Relaxed structures: HfTaSe

In HfTaSe, a fraction x of the Se atoms was replaced by Te. Every composition used one cell of 12 atoms with 4 of these sites, and the atoms and the lattice relaxed.

HfTaSe (P4/nmm), relaxed in rVV10:
{"group": "P4/nmm", "origin": 2, "cell": {"a": 3.525, "c": 10.013}, "sites": [["Hf", "2c", 0.25, 0.25, 0.7521], ["Se", "2c", 0.25, 0.25, 0.3629], ["Ta", "2c", 0.25, 0.25, 0.0727]]}

HfTaSe (P4/nmm), relaxed in HSE06+D3(BJ):
{"group": "P4/nmm", "origin": 2, "cell": {"a": 3.467, "c": 9.217}, "sites": [["Hf", "2c", 0.25, 0.25, 0.7332], ["Se", "2c", 0.25, 0.25, 0.3786], ["Ta", "2c", 0.25, 0.25, 0.0757]]}

Hf4Ta4TeSe3 (I4mm), relaxed in rVV10:
{"group": "I4mm", "cell": {"a": 5.018, "c": 20.655}, "sites": [["Hf", "2a", 0, 0, 0.371], ["Hf", "2a", 0, 0, 0.8706], ["Hf", "4b", 0, 0.5, 0.133], ["Se", "2a", 0, 0, 0.5784], ["Se", "4b", 0, 0.5, 0.4257], ["Ta", "2a", 0, 0, 0.2145], ["Ta", "2a", 0, 0, 0.7169], ["Ta", "4b", 0, 0.5, 0.2859], ["Te", "2a", 0, 0, 0.0592]]}

Hf4Ta4TeSe3 (I4mm), relaxed in HSE06+D3(BJ):
{"group": "I4mm", "cell": {"a": 4.927, "c": 19.045}, "sites": [["Hf", "2a", 0, 0, 0.3813], ["Hf", "2a", 0, 0, 0.8802], ["Hf", "4b", 0, 0.5, 0.1255], ["Se", "2a", 0, 0, 0.5675], ["Se", "4b", 0, 0.5, 0.4327], ["Ta", "2a", 0, 0, 0.2128], ["Ta", "2a", 0, 0, 0.7149], ["Ta", "4b", 0, 0.5, 0.2874], ["Te", "2a", 0, 0, 0.0522]]}

Hf2Ta2TeSe (Imma), relaxed in rVV10:
{"group": "Imma", "cell": {"a": 5.043, "b": 5.051, "c": 21.429}, "sites": [["Hf", "4e", 0, 0.25, 0.1361], ["Hf", "4e", 0, 0.25, 0.6372], ["Se", "4e", 0, 0.25, 0.9154], ["Ta", "4e", 0, 0.25, 0.2852], ["Ta", "4e", 0, 0.25, 0.7826], ["Te", "4e", 0, 0.25, 0.4342]]}

Hf2Ta2TeSe (Imma), relaxed in HSE06+D3(BJ):
{"group": "Imma", "cell": {"a": 4.944, "b": 4.963, "c": 19.664}, "sites": [["Hf", "4e", 0, 0.25, 0.128], ["Hf", "4e", 0, 0.25, 0.6272], ["Se", "4e", 0, 0.25, 0.4258], ["Ta", "4e", 0, 0.25, 0.2848], ["Ta", "4e", 0, 0.25, 0.787], ["Te", "4e", 0, 0.25, 0.9421]]}

Hf4Ta4Te3Se (I4mm), relaxed in rVV10:
{"group": "I4mm", "cell": {"a": 5.091, "c": 21.473}, "sites": [["Hf", "2a", 0, 0, 0.1393], ["Hf", "2a", 0, 0, 0.6407], ["Hf", "4b", 0, 0.5, 0.3634], ["Se", "2a", 0, 0, 0.915], ["Ta", "2a", 0, 0, 0.286], ["Ta", "2a", 0, 0, 0.7832], ["Ta", "4b", 0, 0.5, 0.2167], ["Te", "2a", 0, 0, 0.433], ["Te", "4b", 0, 0.5, 0.0713]]}

Hf4Ta4Te3Se (I4mm), relaxed in HSE06+D3(BJ):
{"group": "I4mm", "cell": {"a": 4.993, "c": 19.757}, "sites": [["Hf", "2a", 0, 0, 0.131], ["Hf", "2a", 0, 0, 0.6326], ["Hf", "4b", 0, 0.5, 0.3731], ["Se", "2a", 0, 0, 0.9245], ["Ta", "2a", 0, 0, 0.2875], ["Ta", "2a", 0, 0, 0.7851], ["Ta", "4b", 0, 0.5, 0.2149], ["Te", "2a", 0, 0, 0.4397], ["Te", "4b", 0, 0.5, 0.0619]]}

HfTaTe (P4/nmm), relaxed in r2SCAN+D3(BJ):
{"group": "P4/nmm", "origin": 2, "cell": {"a": 3.59, "c": 10.576}, "sites": [["Hf", "2c", 0.25, 0.25, 0.7772], ["Ta", "2c", 0.25, 0.25, 0.0681], ["Te", "2c", 0.25, 0.25, 0.355]]}

HfTaTe (P4/nmm), relaxed in rVV10:
{"group": "P4/nmm", "origin": 2, "cell": {"a": 3.629, "c": 10.792}, "sites": [["Hf", "2c", 0.25, 0.25, 0.7803], ["Ta", "2c", 0.25, 0.25, 0.0676], ["Te", "2c", 0.25, 0.25, 0.3549]]}

HfTaTe (P4/nmm), relaxed in HSE06+D3(BJ):
{"group": "P4/nmm", "origin": 2, "cell": {"a": 3.553, "c": 10.034}, "sites": [["Hf", "2c", 0.25, 0.25, 0.7649], ["Ta", "2c", 0.25, 0.25, 0.0709], ["Te", "2c", 0.25, 0.25, 0.3698]]}
